Relaxed structures from a DFT study of these cases:
- trimethylgallium adsorbed on a full inhibitor layer of butanethiol (bound by BuSH → C4H9S* + ½ H2; 5.9 per nm²) on bare Mo(110)
- the reaction GaMe3 → GaMe2* + Me* (GaMe3 = trimethylgallium) at a full inhibitor layer of butanethiol (bound by BuSH → C4H9S* + ½ H2; 5.9 per nm²) on bare Mo(110)
- the reaction GaMe3 → C3H8Ga* + H* (by C-H scission; GaMe3 = trimethylgallium) at a full inhibitor layer of butanethiol (bound by BuSH → C4H9S* + ½ H2; 5.9 per nm²) on bare Mo(110)
- the reaction [C4H9S]* + GaMe3 → Me* + [C4H9S]GaMe2 (GaMe3 = trimethylgallium) at a full inhibitor layer of butanethiol (bound by BuSH → C4H9S* + ½ H2; 5.9 per nm²) on bare Mo(110)
- trimethylgallium adsorbed on a full inhibitor layer of butanethiol (bound by BuSH → C4H9S* + ½ H2; 5.9 per nm²), less one molecule per cell, on bare Mo(110)
- the reaction GaMe3 → GaMe2* + Me* (GaMe3 = trimethylgallium) at a full inhibitor layer of butanethiol (bound by BuSH → C4H9S* + ½ H2; 5.9 per nm²), less one molecule per cell, on bare Mo(110)
- the reaction GaMe3 → C3H8Ga* + H* (by C-H scission; GaMe3 = trimethylgallium) at a full inhibitor layer of butanethiol (bound by BuSH → C4H9S* + ½ H2; 5.9 per nm²), less one molecule per cell, on bare Mo(110)
- the reaction [C4H9S]* + GaMe3 → Me* + [C4H9S]GaMe2 (GaMe3 = trimethylgallium) at a full inhibitor layer of butanethiol (bound by BuSH → C4H9S* + ½ H2; 5.9 per nm²), less one molecule per cell, on bare Mo(110)

They can include metastable forms and reference structures, such as a clean host or a free molecule. Learned potentials proposed many of the starting structures, and made any amorphous part.

A slab (C39GaH90Mo88S9), relaxed in r2SCAN+rVV10 with the first 44 atoms held:
227
Lattice="12.9631 0 0 -6.1003 11.8623 0 0 0 32.5" pbc="T T F"
Mo 6.482 0 6
Mo 9.15 0.539 6
Mo 11.819 1.078 6
Mo 1.525 1.618 6
Mo 4.194 2.157 6
Mo 6.863 2.696 6
Mo 9.532 3.235 6
Mo -0.762 3.774 6
Mo 1.906 4.314 6
Mo 4.575 4.853 6
Mo 7.244 5.392 6
Mo -3.05 5.931 6
Mo -0.381 6.47 6
Mo 2.288 7.01 6
Mo 4.957 7.549 6
Mo 7.625 8.088 6
Mo -2.669 8.627 6
Mo 0 9.166 6
Mo 2.669 9.706 6
Mo 5.338 10.245 6
Mo -4.957 10.784 6
Mo -2.288 11.323 6
Mo 0 0 8.223
Mo 2.669 0.539 8.223
Mo 5.338 1.078 8.223
Mo 8.007 1.618 8.223
Mo 10.676 2.157 8.223
Mo 0.381 2.696 8.223
Mo 3.05 3.235 8.223
Mo 5.719 3.774 8.223
Mo 8.388 4.314 8.223
Mo -1.906 4.853 8.223
Mo 0.763 5.392 8.223
Mo 3.431 5.931 8.223
Mo 6.1 6.47 8.223
Mo 8.769 7.01 8.223
Mo -1.525 7.549 8.223
Mo 1.144 8.088 8.223
Mo 3.813 8.627 8.223
Mo 6.482 9.166 8.223
Mo -3.813 9.706 8.223
Mo -1.144 10.245 8.223
Mo 1.525 10.784 8.223
Mo 4.194 11.323 8.223
Mo 6.496 0.008 10.447
Mo 9.162 0.546 10.444
Mo 11.791 1.113 10.4
Mo 6.866 2.708 10.449
Mo 1.902 4.321 10.446
Mo 4.551 4.845 10.41
Mo -3.061 5.953 10.434
Mo 7.588 8.116 10.411
Mo 2.648 9.703 10.438
Mo -4.957 10.78 10.42
Mo -2.279 11.337 10.445
Mo 1.56 1.627 10.461
Mo 4.196 2.135 10.464
Mo 9.519 3.235 10.54
Mo -0.77 3.775 10.467
Mo 7.249 5.385 10.454
Mo -0.4 6.466 10.466
Mo 2.275 7.02 10.477
Mo 4.963 7.555 10.478
Mo -2.652 8.626 10.454
Mo -0.005 9.146 10.485
Mo 5.333 10.222 10.453
Mo 0.003 0.021 12.503
Mo 5.765 3.781 12.532
Mo 8.766 7.042 12.522
Mo -3.813 9.696 12.528
Mo 4.227 11.327 12.546
Mo 5.353 0.995 12.636
Mo 0.392 2.648 12.561
Mo -1.825 4.852 12.646
Mo 3.462 5.819 12.584
Mo 6.071 6.487 12.592
Mo 1.137 8.051 12.648
Mo -1.108 10.246 12.592
Mo 1.569 10.74 12.61
Mo 2.622 0.479 12.703
Mo 7.989 1.577 12.713
Mo 0.787 5.373 12.66
Mo 3.844 8.624 12.729
Mo 10.687 2.151 12.769
Mo 3.115 3.16 12.771
Mo 8.402 4.432 12.778
Mo -1.588 7.548 12.796
Mo 6.517 9.236 12.767
H 2.707 7.283 13.497
S 9.502 0.707 14.428
S 7.091 3.218 14.433
S -1.007 3.382 14.431
C 1.928 9.243 14.368
S -5.163 10.789 14.384
S 3.832 1.583 14.508
S 2.372 4.758 14.502
S 9.582 5.987 14.498
S 5.4 7.936 14.503
S -1.137 9.118 14.728
H 1.558 10.269 14.667
H 2.959 9.216 14.77
H -3.281 9.627 15.66
H 0.452 5.737 15.783
Ga 0.804 8.346 15.849
H 5.233 3.409 15.875
H 6.203 4.879 15.85
H 5.997 11.256 15.858
H 7.773 0.497 16.041
H 0.442 0.555 16.041
C 6.248 3.795 15.977
H 4.142 5.42 15.986
H 7.73 5.931 16.032
H -1.015 6.64 15.969
H 2.786 6.552 16.01
H 8.502 7.514 16.01
C 7.074 11.351 16.015
C 8.803 0.854 16.142
H 2.165 2.047 16.144
H 10.278 3.337 16.109
C 3.06 5.495 16.066
C 8.688 6.442 16.107
C -2.355 9.247 16.091
H 2.633 0.336 16.151
C 3.012 1.356 16.166
C -1.626 3.597 16.159
C 4.95 8.461 16.247
H 8.766 1.928 16.317
H -1.54 4.668 16.321
C 0.021 6.586 16.302
H 3.864 8.386 16.278
H 5.211 9.518 16.3
H -2.526 8.223 16.415
H -0.82 10.459 17.015
H 3.416 10.92 17.078
H 11.91 1.773 17.154
H 0.178 3.018 17.18
H 7.969 3.612 17.245
H 1.438 4.635 17.173
H 7.272 9.582 17.228
C 9.532 0.136 17.254
H 10.58 0.438 17.277
H 4.322 2.599 17.321
C -0.902 2.848 17.256
C 6.896 3.39 17.281
C 2.496 4.852 17.322
H -2.484 6.435 17.308
H 5.243 6.625 17.307
C -1.819 10.085 17.253
C -5.396 10.634 17.253
H -4.305 10.637 17.277
H 4.759 0.913 17.35
C 3.904 1.597 17.366
H 6.804 2.31 17.426
C 9.443 6.091 17.376
H 0.045 6.417 17.384
C 5.545 7.672 17.393
H 6.636 7.684 17.35
H -2.437 10.971 17.384
H 2.985 3.895 17.5
H 9.501 5.006 17.483
C 1.407 9.257 17.523
H 1.248 10.335 17.513
H 2.479 9.093 17.644
H 6.383 5.195 18.304
H 2.264 6.738 18.314
H -1.195 8.401 18.419
H 0.915 8.839 18.403
H 7.788 0.344 18.502
H 0.476 0.498 18.493
H 5.22 3.924 18.532
C 6.294 4.122 18.474
H 8.675 7.756 18.503
H 5.963 11.29 18.524
C 7.056 11.306 18.522
C 8.874 0.465 18.598
H 2.226 2.068 18.623
C -1.409 3.339 18.613
H 10.46 3.264 18.628
C 2.642 5.739 18.553
C 8.827 6.679 18.64
C -1.78 9.315 18.566
H 2.759 0.412 18.741
C 3.123 1.439 18.669
H -1.187 4.409 18.694
H 3.963 8.221 18.736
C 5.055 8.245 18.727
H 9.034 1.526 18.818
H 3.702 5.856 18.791
H 7.834 6.259 18.794
H -2.795 8.989 18.81
H 5.326 9.303 18.776
H -0.239 10.525 19.505
H 0.827 5.139 19.57
H 3.037 10.42 19.584
H 8.042 3.944 19.736
C -1.226 10.115 19.734
H 11.798 1.555 19.82
C -0.844 2.597 19.815
H 0.249 2.609 19.812
C 6.968 3.743 19.784
C 1.901 5.195 19.766
H -2.281 6.834 19.76
C -5.379 10.671 19.801
H -4.288 10.725 19.848
C 3.261 11.473 19.761
H 4.878 1.251 19.932
C 3.925 1.784 19.916
C -3.287 6.425 19.879
H 7.31 9.617 19.863
H 4.34 11.567 19.907
H 6.843 2.68 19.998
H 4.145 2.852 19.967
H 2.241 4.189 20.024
H 5.286 6.477 19.979
C 5.571 7.532 19.971
H 6.658 7.575 20.045
H -1.883 10.95 19.983
H 9.779 5.355 20.071
H 6.562 4.306 20.628
H 2.048 5.83 20.642
H -1.131 9.496 20.629
H -1.177 3.054 20.749
H 7.189 11.172 20.688
H 2.777 11.77 20.694
H 3.378 1.518 20.824
H 9.232 6.881 20.768
H 5.159 7.991 20.873

A slab (C39GaH90Mo88S9), relaxed in r2SCAN+rVV10 with the first 44 atoms held:
227
Lattice="12.9631 0 0 -6.1003 11.8623 0 0 0 32.5" pbc="T T F"
Mo 6.482 0 6
Mo 9.15 0.539 6
Mo 11.819 1.078 6
Mo 1.525 1.618 6
Mo 4.194 2.157 6
Mo 6.863 2.696 6
Mo 9.532 3.235 6
Mo -0.762 3.774 6
Mo 1.906 4.314 6
Mo 4.575 4.853 6
Mo 7.244 5.392 6
Mo -3.05 5.931 6
Mo -0.381 6.47 6
Mo 2.288 7.01 6
Mo 4.957 7.549 6
Mo 7.625 8.088 6
Mo -2.669 8.627 6
Mo 0 9.166 6
Mo 2.669 9.706 6
Mo 5.338 10.245 6
Mo -4.957 10.784 6
Mo -2.288 11.323 6
Mo 0 0 8.223
Mo 2.669 0.539 8.223
Mo 5.338 1.078 8.223
Mo 8.007 1.618 8.223
Mo 10.676 2.157 8.223
Mo 0.381 2.696 8.223
Mo 3.05 3.235 8.223
Mo 5.719 3.774 8.223
Mo 8.388 4.314 8.223
Mo -1.906 4.853 8.223
Mo 0.763 5.392 8.223
Mo 3.431 5.931 8.223
Mo 6.1 6.47 8.223
Mo 8.769 7.01 8.223
Mo -1.525 7.549 8.223
Mo 1.144 8.088 8.223
Mo 3.813 8.627 8.223
Mo 6.482 9.166 8.223
Mo -3.813 9.706 8.223
Mo -1.144 10.245 8.223
Mo 1.525 10.784 8.223
Mo 4.194 11.323 8.223
Mo 4.201 2.158 10.44
Mo 6.868 2.727 10.443
Mo -0.751 3.767 10.428
Mo 1.896 4.32 10.43
Mo -3.053 5.951 10.447
Mo 2.276 7.001 10.441
Mo 7.606 8.084 10.442
Mo -2.675 8.612 10.438
Mo -0.013 9.161 10.416
Mo -4.951 10.779 10.449
Mo -2.32 11.358 10.39
Mo 0.408 11.857 10.434
Mo 9.138 0.533 10.497
Mo 11.809 1.058 10.468
Mo 1.541 1.599 10.494
Mo 9.557 3.259 10.471
Mo 4.565 4.846 10.471
Mo 7.245 5.379 10.455
Mo -0.423 6.467 10.468
Mo 4.969 7.55 10.451
Mo 2.676 9.716 10.499
Mo 5.34 10.265 10.487
Mo 5.328 1.091 12.528
Mo -1.209 10.259 12.451
Mo 8.053 1.61 12.623
Mo 10.65 2.192 12.584
Mo 0.384 2.667 12.564
Mo 0.823 5.357 12.6
Mo 3.529 5.941 12.589
Mo 8.792 6.981 12.568
Mo 1.21 7.975 12.599
Mo 3.734 8.674 12.636
Mo 6.522 9.091 12.636
Mo -3.823 9.692 12.554
Mo 2.673 0.524 12.729
Mo 5.807 3.778 12.673
Mo 8.386 4.307 12.659
Mo 6.091 6.48 12.662
Mo -1.501 7.597 12.722
Mo 1.349 10.749 12.702
Mo 3.041 3.249 12.758
Mo -1.841 4.871 12.754
Mo 6.842 11.837 12.778
Mo 4.275 11.304 12.92
S -0.167 9.353 14.341
S 8.521 0.142 14.414
S 4.051 1.789 14.412
S -1.079 3.29 14.386
S 2.313 4.902 14.423
S -2.791 6.361 14.49
H 1.666 7.467 14.54
S -4.458 11.039 14.493
C 2.625 8.059 14.585
C 11.678 0.161 14.748
H -0.372 0.805 14.678
S 7.213 3.506 14.695
S 6.054 7.792 14.781
Ga 4.455 9.598 14.947
H 10.956 0.885 15.114
H 3.261 7.336 15.1
H 2.336 8.852 15.288
H 5.813 11.336 15.572
H 4.595 3.479 15.947
H 7.855 5.499 15.927
H 8.212 7.852 15.898
H -2.24 8.084 16.027
C -0.549 10.019 16.036
H -0.367 11.093 15.951
H 2.039 0.885 16.135
C 4.032 2.558 16.105
H -1.03 6.796 16.055
C -2.101 7.006 16.107
C 8.139 0.347 16.2
H 7.318 1.067 16.189
C -1.316 3.667 16.18
C 7.205 4.657 16.17
C 1.913 5.228 16.221
H 1.152 6.013 16.155
C 7.212 8.199 16.165
H 7.237 9.29 16.171
H -1.622 9.876 16.152
C -4.488 11.75 16.236
H 2.986 2.815 16.283
H 10.565 3.661 16.324
H -0.966 4.695 16.268
H 6.182 5.03 16.266
H 0.551 0.003 16.463
H 1.669 11.246 16.539
H 1.423 4.315 16.563
H 3.484 6.569 16.826
H 10.178 0.249 16.885
H 9.507 1.861 16.873
H 0.439 2.612 16.85
H 1.31 9.387 16.933
C 4.17 9.63 16.915
H 5.645 1.501 17.046
C 9.274 0.817 17.09
C 4.599 1.748 17.246
C -0.59 2.795 17.184
H 3.802 4.896 17.223
C 3.012 5.647 17.175
H -0.02 8.307 17.218
H 3.928 8.61 17.214
C 0.239 9.367 17.154
H 3.324 10.252 17.187
H -2.739 10.969 17.231
H 4.073 0.799 17.341
H 11.905 1.809 17.264
H 8.717 3.628 17.286
H -4.116 9.904 17.295
C -3.823 10.954 17.342
C 7.665 3.901 17.412
H -2.72 5.4 17.422
C -2.734 6.491 17.385
H 9.179 6.785 17.411
H 7.119 2.953 17.473
H 5.604 7.722 17.504
C 6.69 7.662 17.49
H 5.042 9.965 17.481
H 6.923 6.608 17.567
H -0.182 4.511 18.405
H 0.249 11.104 18.418
H 5.087 3.443 18.474
C -0.584 3.5 18.541
H 1.57 6.543 18.497
H -0.951 6.785 18.542
C -0.012 10.043 18.497
C 8.904 0.629 18.559
C 4.495 2.528 18.556
C 2.428 5.864 18.571
C -2.012 7.051 18.611
H -2.053 8.145 18.577
H 7.056 9.479 18.565
H 2.209 0.744 18.706
H 3.457 2.856 18.697
C 7.519 4.642 18.74
H 8.107 5.559 18.709
H 8.336 8.301 18.708
C 7.247 8.409 18.694
H -1.082 10.019 18.716
H 2.418 11.477 18.695
C -4.207 11.557 18.695
H 8.084 1.303 18.821
H -5.301 11.585 18.772
H -1.621 3.643 18.868
H 2.037 4.913 18.949
H 6.478 4.957 18.875
H 3.78 7.417 19.216
H 10.874 0.114 19.281
H 1.26 2.698 19.336
H 10.496 1.831 19.41
H 1.834 9.363 19.414
C 10.077 0.83 19.504
C 3.441 6.434 19.549
H 5.949 1.325 19.628
C 0.21 2.784 19.622
H 4.322 5.791 19.626
C 0.763 9.395 19.636
C 4.943 1.727 19.77
H -0.165 1.774 19.795
H 9 3.495 19.832
H 0.433 8.365 19.796
H 4.279 0.882 19.948
C 7.968 3.834 19.949
C -2.559 6.564 19.946
C -3.631 10.843 19.912
H -2.541 10.806 19.876
H -2.519 5.475 20.016
C 6.672 7.968 20.034
H -3.987 9.816 19.984
H 7.346 2.952 20.101
H 9.365 6.865 20.092
H 5.608 8.199 20.095
H 6.786 6.894 20.191
H 9.781 0.69 20.546
H 3.019 6.548 20.55
H 0.167 3.328 20.569
H 0.63 9.938 20.574
H 4.951 2.341 20.673
H -1.978 6.973 20.776
H -3.911 11.358 20.834
H 7.92 4.435 20.86
H 7.168 8.481 20.862

A slab (C33H75Mo88S8), relaxed in r2SCAN+rVV10 with the first 44 atoms held:
204
Lattice="12.9631 0 0 -6.1003 11.8623 0 0 0 32.5" pbc="T T F"
Mo 6.482 0 6
Mo 9.15 0.539 6
Mo 11.819 1.078 6
Mo 1.525 1.618 6
Mo 4.194 2.157 6
Mo 6.863 2.696 6
Mo 9.532 3.235 6
Mo -0.762 3.774 6
Mo 1.906 4.314 6
Mo 4.575 4.853 6
Mo 7.244 5.392 6
Mo -3.05 5.931 6
Mo -0.381 6.47 6
Mo 2.288 7.01 6
Mo 4.957 7.549 6
Mo 7.625 8.088 6
Mo -2.669 8.627 6
Mo 0 9.166 6
Mo 2.669 9.706 6
Mo 5.338 10.245 6
Mo -4.957 10.784 6
Mo -2.288 11.323 6
Mo 0 0 8.223
Mo 2.669 0.539 8.223
Mo 5.338 1.078 8.223
Mo 8.007 1.618 8.223
Mo 10.676 2.157 8.223
Mo 0.381 2.696 8.223
Mo 3.05 3.235 8.223
Mo 5.719 3.774 8.223
Mo 8.388 4.314 8.223
Mo -1.906 4.853 8.223
Mo 0.763 5.392 8.223
Mo 3.431 5.931 8.223
Mo 6.1 6.47 8.223
Mo 8.769 7.01 8.223
Mo -1.525 7.549 8.223
Mo 1.144 8.088 8.223
Mo 3.813 8.627 8.223
Mo 6.482 9.166 8.223
Mo -3.813 9.706 8.223
Mo -1.144 10.245 8.223
Mo 1.525 10.784 8.223
Mo 4.194 11.323 8.223
Mo 11.794 1.082 10.441
Mo 6.862 2.719 10.446
Mo -0.756 3.783 10.423
Mo 9.893 5.947 10.429
Mo 2.271 6.989 10.443
Mo 4.964 7.566 10.442
Mo 7.601 8.108 10.413
Mo -2.658 8.606 10.44
Mo -0.004 9.157 10.436
Mo -4.941 10.782 10.425
Mo -2.307 11.343 10.41
Mo 0.411 11.845 10.449
Mo 9.154 0.534 10.524
Mo 1.556 1.598 10.48
Mo 4.2 2.152 10.467
Mo 9.546 3.253 10.483
Mo 1.896 4.34 10.452
Mo 4.546 4.844 10.454
Mo 7.225 5.391 10.453
Mo -0.411 6.452 10.497
Mo 2.687 9.705 10.482
Mo 5.355 10.269 10.472
Mo 0.447 2.668 12.497
Mo -3.809 9.691 12.53
Mo -1.179 10.244 12.525
Mo 5.324 1.051 12.562
Mo 8.044 1.614 12.618
Mo 10.756 2.216 12.641
Mo 3.51 5.983 12.572
Mo 6.111 6.497 12.571
Mo 8.701 7.006 12.563
Mo 1.173 8.027 12.564
Mo 3.843 8.671 12.593
Mo 6.442 9.152 12.619
Mo 12.912 0.008 12.693
Mo 5.8 3.788 12.654
Mo 8.368 4.314 12.698
Mo -1.969 4.906 12.695
Mo 0.792 5.32 12.737
Mo -1.532 7.578 12.712
Mo 1.409 10.689 12.737
Mo 2.618 0.499 12.766
Mo 3.128 3.24 12.783
Mo 4.192 11.321 12.785
S -0.626 3.796 14.337
S -0.049 9.199 14.348
S 8.526 0.142 14.431
S 3.961 1.696 14.435
S -4.733 10.877 14.411
C 11.464 0.585 14.457
S 2.486 5.022 14.497
S -2.939 6.408 14.455
H 12.515 0.846 14.684
S 7.098 3.631 14.726
H 10.914 1.503 14.76
H 4.44 7.062 15.231
H 5.061 11.672 15.169
H 2.89 7.833 15.438
H 7.391 5.794 15.84
H 5.714 5.227 15.895
C 3.605 7.165 15.938
H -2.843 8.27 15.907
C 6.756 4.924 16.026
C -0.804 4.256 16.125
H -0.627 5.333 16.146
C 2.952 5.815 16.134
C -2.509 7.243 16.062
H -1.42 7.234 16.119
C -0.252 9.732 16.119
H -0.064 10.805 16.089
C 8.224 0.3 16.25
C 3.831 2.163 16.22
H 5.495 9.155 16.229
C -4.943 11.356 16.208
H 1.772 0.383 16.347
H 7.229 0.749 16.307
H 4.394 3.097 16.29
H -1.309 9.586 16.347
H 6.972 11.646 16.299
H 2.773 2.383 16.382
H -1.853 4.064 16.36
H 9.248 2.164 16.503
H 3.908 9.847 16.49
H 3.609 5.104 16.643
H 1.155 3.603 16.694
H 2.018 5.887 16.7
H 2.099 11.155 16.667
H 1.689 9.137 16.817
H 10.239 0.753 16.872
C 4.667 9.204 16.945
H 7.814 9.345 16.933
H 3.922 0.153 17.004
C 9.233 1.172 16.971
H 5.439 1.03 17.069
H -0.124 2.473 17.126
C 0.131 3.539 17.073
H 0.443 7.945 17.104
C 0.641 9.024 17.113
C 4.358 1.139 17.201
H 9.901 5.53 17.248
C 4.113 7.81 17.22
H -3.557 10.04 17.214
C -4.629 10.269 17.213
C -3.137 6.621 17.294
H 8.757 6.856 17.326
H 6.533 3.291 17.393
C 6.994 4.288 17.387
H 8.069 4.114 17.519
H 4.896 7.185 17.657
H 5.024 9.686 17.859
H 3.309 7.858 17.961
H 0.332 5.233 18.375
C 8.896 1.294 18.454
C 0.052 4.175 18.461
H 5.37 5.194 18.462
H -1.382 6.9 18.499
C 0.422 9.586 18.516
H 0.591 10.668 18.491
H 6.842 11.037 18.546
C 4.051 1.57 18.632
H 7.882 1.694 18.567
C 6.454 5.078 18.573
H 6.87 6.092 18.566
C -2.454 7.118 18.565
H -2.537 8.209 18.609
C -5.076 10.713 18.607
H 2.965 1.619 18.755
H 4.416 2.594 18.782
H 9.88 3.193 18.761
H -0.988 4.165 18.802
H -0.632 9.455 18.785
H 8.888 0.294 18.906
H -4.502 11.598 18.904
H 10.905 1.799 19.098
C 9.886 2.186 19.188
H 1.994 3.59 19.213
H 7.481 8.726 19.365
H 2.361 9.18 19.401
C 0.942 3.5 19.491
H 5.735 0.63 19.626
H 0.709 2.435 19.575
H 1.197 7.867 19.592
C 1.307 8.956 19.581
H -1.813 11.488 19.562
C 4.644 0.652 19.689
C -4.943 9.63 19.666
H 10.064 5.412 19.819
C -3.024 6.497 19.831
H -3.9 9.354 19.828
H 6.324 3.399 19.941
C 6.761 4.401 19.903
H 8.871 6.704 19.926
H 7.838 4.293 20.047
H 9.651 2.273 20.25
H 0.819 3.947 20.48
H 1.054 9.327 20.576
H 7.613 9.958 20.625
H 4.375 0.978 20.696
H 6.365 4.969 20.748
H -2.529 6.88 20.726

A molecule (C6GaH15S), relaxed in r2SCAN+rVV10:
23
C6GaH15S
C 2.574 -1.709 1.642
C 2.326 -0.583 0.649
C 1.153 0.3 1.052
C 0.877 1.442 0.085
S 0.362 0.896 -1.59
H 2.778 -1.318 2.642
H 1.703 -2.364 1.717
H 3.426 -2.324 1.346
H 2.138 -0.996 -0.346
H 3.224 0.039 0.56
H 0.25 -0.313 1.154
H 1.349 0.731 2.041
H 1.782 2.033 -0.071
H 0.116 2.114 0.482
Ga -1.764 0.429 -1.332
C -2.664 -0.241 -2.927
H -1.972 -0.362 -3.759
H -3.454 0.449 -3.229
H -3.135 -1.204 -2.721
C -2.624 0.711 0.4
H -3.472 1.388 0.282
H -3.019 -0.239 0.768
H -1.953 1.119 1.154

A slab (C35GaH81Mo88S8), relaxed in r2SCAN+rVV10 with the first 44 atoms held:
213
Lattice="12.9631 0 0 -6.1003 11.8623 0 0 0 30" pbc="T T F"
Mo 6.482 0 6
Mo 9.15 0.539 6
Mo 11.819 1.078 6
Mo 1.525 1.618 6
Mo 4.194 2.157 6
Mo 6.863 2.696 6
Mo 9.532 3.235 6
Mo -0.762 3.774 6
Mo 1.906 4.314 6
Mo 4.575 4.853 6
Mo 7.244 5.392 6
Mo -3.05 5.931 6
Mo -0.381 6.47 6
Mo 2.288 7.01 6
Mo 4.957 7.549 6
Mo 7.625 8.088 6
Mo -2.669 8.627 6
Mo 0 9.166 6
Mo 2.669 9.706 6
Mo 5.338 10.245 6
Mo -4.957 10.784 6
Mo -2.288 11.323 6
Mo 0 0 8.223
Mo 2.669 0.539 8.223
Mo 5.338 1.078 8.223
Mo 8.007 1.618 8.223
Mo 10.676 2.157 8.223
Mo 0.381 2.696 8.223
Mo 3.05 3.235 8.223
Mo 5.719 3.774 8.223
Mo 8.388 4.314 8.223
Mo -1.906 4.853 8.223
Mo 0.763 5.392 8.223
Mo 3.431 5.931 8.223
Mo 6.1 6.47 8.223
Mo 8.769 7.01 8.223
Mo -1.525 7.549 8.223
Mo 1.144 8.088 8.223
Mo 3.813 8.627 8.223
Mo 6.482 9.166 8.223
Mo -3.813 9.706 8.223
Mo -1.144 10.245 8.223
Mo 1.525 10.784 8.223
Mo 4.194 11.323 8.223
Mo 9.146 0.541 10.447
Mo 11.794 1.096 10.426
Mo 1.537 1.594 10.446
Mo 6.835 2.723 10.439
Mo 1.885 4.339 10.439
Mo 7.256 5.374 10.435
Mo -3.056 5.949 10.442
Mo 2.653 9.727 10.434
Mo 5.363 10.222 10.429
Mo -2.307 11.336 10.427
Mo 0.391 11.846 10.439
Mo 4.183 2.16 10.46
Mo 9.545 3.23 10.461
Mo -0.77 3.773 10.463
Mo 4.548 4.857 10.464
Mo -0.379 6.471 10.482
Mo 2.297 7.001 10.459
Mo 4.966 7.546 10.453
Mo 7.607 8.091 10.451
Mo -2.659 8.615 10.462
Mo 0.011 9.165 10.466
Mo -4.95 10.778 10.464
Mo 7.995 1.608 12.54
Mo 5.325 1.046 12.568
Mo 0.375 2.653 12.57
Mo 3.08 3.255 12.598
Mo 8.402 4.327 12.645
Mo -1.93 4.798 12.593
Mo 6.141 6.472 12.57
Mo 8.788 6.974 12.643
Mo 1.138 8.064 12.624
Mo 3.829 8.658 12.552
Mo -3.799 9.694 12.573
Mo -1.129 10.241 12.581
Mo 4.232 11.28 12.575
Mo 6.848 11.852 12.58
Mo 10.659 2.117 12.693
Mo 5.768 3.749 12.713
Mo 0.818 5.413 12.665
Mo 3.414 5.906 12.687
Mo -1.537 7.555 12.712
Mo 6.497 9.155 12.712
Mo 1.537 10.8 12.75
Mo 2.651 0.52 12.785
S 9.129 0.512 14.338
S 4.737 7.354 14.33
S 4.003 1.975 14.389
S -0.419 4.056 14.353
S 0.205 9.503 14.43
S -4.859 11.009 14.422
S 7.248 3.676 14.7
S -2.847 6.736 14.664
H 7.304 5.959 15.562
H -2.679 8.955 15.655
H 0.911 0.89 15.997
H 1.854 4.688 16.032
C 7.145 4.976 16.014
H 0.338 11.297 15.969
H 4.045 3.63 16.072
C -2.946 7.971 16.051
C 0.17 10.231 16.142
C 9.129 0.684 16.18
C 3.934 2.545 16.165
C -0.232 4.218 16.186
C 4.534 7.41 16.161
C -5.099 11.672 16.155
H 11.231 1.094 16.304
H 10.211 2.529 16.342
H 0.83 6.082 16.29
H 3.469 7.593 16.324
H 8.169 1.147 16.424
H 6.125 4.923 16.406
H -3.995 7.998 16.367
H 6.437 8.369 16.422
H 2.918 2.33 16.51
H -1.169 4.658 16.539
H 4.784 6.415 16.532
H 5.064 9.465 16.461
H -0.858 10.1 16.489
H 6.896 11.283 16.481
H 5.977 2.085 16.588
H -0.161 3.192 16.553
C 0.976 5.037 16.588
H 3.055 11.527 16.57
C 10.292 1.497 16.705
H 9.162 4.787 16.701
H 2.176 9.694 16.689
H -3.022 11.554 16.671
H -0.994 7.523 16.803
C 5.407 8.475 16.791
C 5 1.964 17.071
C 8.151 4.666 17.107
C 1.168 9.651 17.12
C -3.993 11.324 17.126
H 4.843 0.889 17.206
C -2.028 7.507 17.169
H 0.957 8.589 17.29
H -3.998 10.247 17.314
H 8.055 3.611 17.393
H -2.25 6.457 17.394
H 3.343 5.405 17.98
C 1.24 4.928 18.09
H 8.101 6.589 18.077
C 10.31 1.455 18.233
H -1.932 9.371 18.241
H 1.247 11.487 18.232
H 2.037 1.296 18.25
H 5.165 3.743 18.262
C 7.974 5.534 18.348
H 2.318 6.796 18.321
C 5.39 8.379 18.314
C 1.953 0.22 18.445
C 5.003 2.671 18.426
H 1.38 3.872 18.352
C 1.114 10.42 18.44
H -0.533 1.825 18.478
C 2.456 5.731 18.526
C -2.137 8.318 18.454
H 10.334 0.407 18.553
H 9.366 1.862 18.615
H -1.531 3.27 18.632
H 0.346 5.263 18.639
H 5.788 7.404 18.612
H 6.944 5.433 18.713
H 4.355 8.404 18.667
H 7.241 9.451 18.663
H 5.805 10.473 18.699
H 0.941 0.064 18.834
H -3.17 8.281 18.82
H 7.059 2.214 18.932
C 11.478 2.202 18.858
H 4.012 2.581 18.888
H 0.11 10.32 18.868
C 6.194 9.488 18.977
H 9.977 5.22 19.106
H 3.164 10.154 19.079
H -2.114 11.727 19.114
H -0.155 7.827 19.184
C 6.065 2.14 19.38
C 8.945 5.158 19.458
C -1.19 7.82 19.538
C 2.154 9.971 19.454
C -3.134 11.669 19.503
H 5.891 1.09 19.623
H 2.662 5.621 19.592
H 2.07 8.903 19.671
H 8.776 4.131 19.794
H -1.431 6.796 19.832
H -3.305 10.641 19.828
H 11.484 2.089 19.945
H 6.167 9.415 20.066
H 6.078 2.702 20.316
H 8.852 5.812 20.327
H 2.907 0.454 20.381
H -1.237 8.441 20.436
H 2.05 10.511 20.398
H 1.099 2.49 20.491
H 2.629 3.351 20.766
H -1.805 4.271 21.005
C 1.647 3.129 21.187
H 1.189 7.205 21.244
Ga 0.635 4.751 21.635
C -1.303 4.621 21.909
H 2.608 6.417 21.948
C 1.52 6.468 21.98
H 1.803 2.547 22.102
H -1.75 5.571 22.205
H -1.514 3.883 22.688
H 1.216 6.848 22.96
